Relaxed surfaces of Pt (Fm-3m)

Miller indices refer to the conventional cell with roughly a = 3.9 Å. A slab's termination, or an adsorbate's site, needn't be the most stable one. Unless it was free, the lattice is the bulk crystal's, which may come from another functional.

A (111) slab with S added as an adsorbate (Pt16S), relaxed in RPBE with the first 8 atoms held:
17
Lattice="5.6465 0 0 -2.8233 4.89 0 0 0 21.1356" pbc="T T F"
Pt 0 0 5.854
Pt 2.823 0 5.854
Pt -1.412 2.445 5.854
Pt 1.412 2.445 5.854
Pt 0 1.63 8.176
Pt 2.823 1.63 8.176
Pt -1.412 4.075 8.176
Pt 1.412 4.075 8.176
Pt 4.235 0.807 10.457
Pt 0.008 3.265 10.457
Pt 2.816 3.265 10.457
Pt 1.412 0.815 10.57
Pt -1.411 2.445 12.699
Pt 0.054 0.031 12.879
Pt 2.77 0.031 12.88
Pt 1.412 2.383 12.88
S 1.412 4.075 14.403

A (111) slab with S added as an adsorbate (Pt16S), relaxed in RPBE with the first 8 atoms held:
17
Lattice="5.6465 0 0 -2.8233 4.89 0 0 0 21.1356" pbc="T T F"
Pt 0 0 5.854
Pt 2.823 0 5.854
Pt -1.412 2.445 5.854
Pt 1.412 2.445 5.854
Pt 0 1.63 8.176
Pt 2.823 1.63 8.176
Pt -1.412 4.075 8.176
Pt 1.412 4.075 8.176
Pt 1.412 0.793 10.486
Pt 4.235 0.815 10.453
Pt -0.019 3.271 10.486
Pt 2.842 3.271 10.486
Pt 1.412 2.445 12.71
Pt -1.412 2.483 12.872
Pt -2.79 4.871 12.872
Pt -0.033 4.871 12.872
S 4.235 0.815 14.422
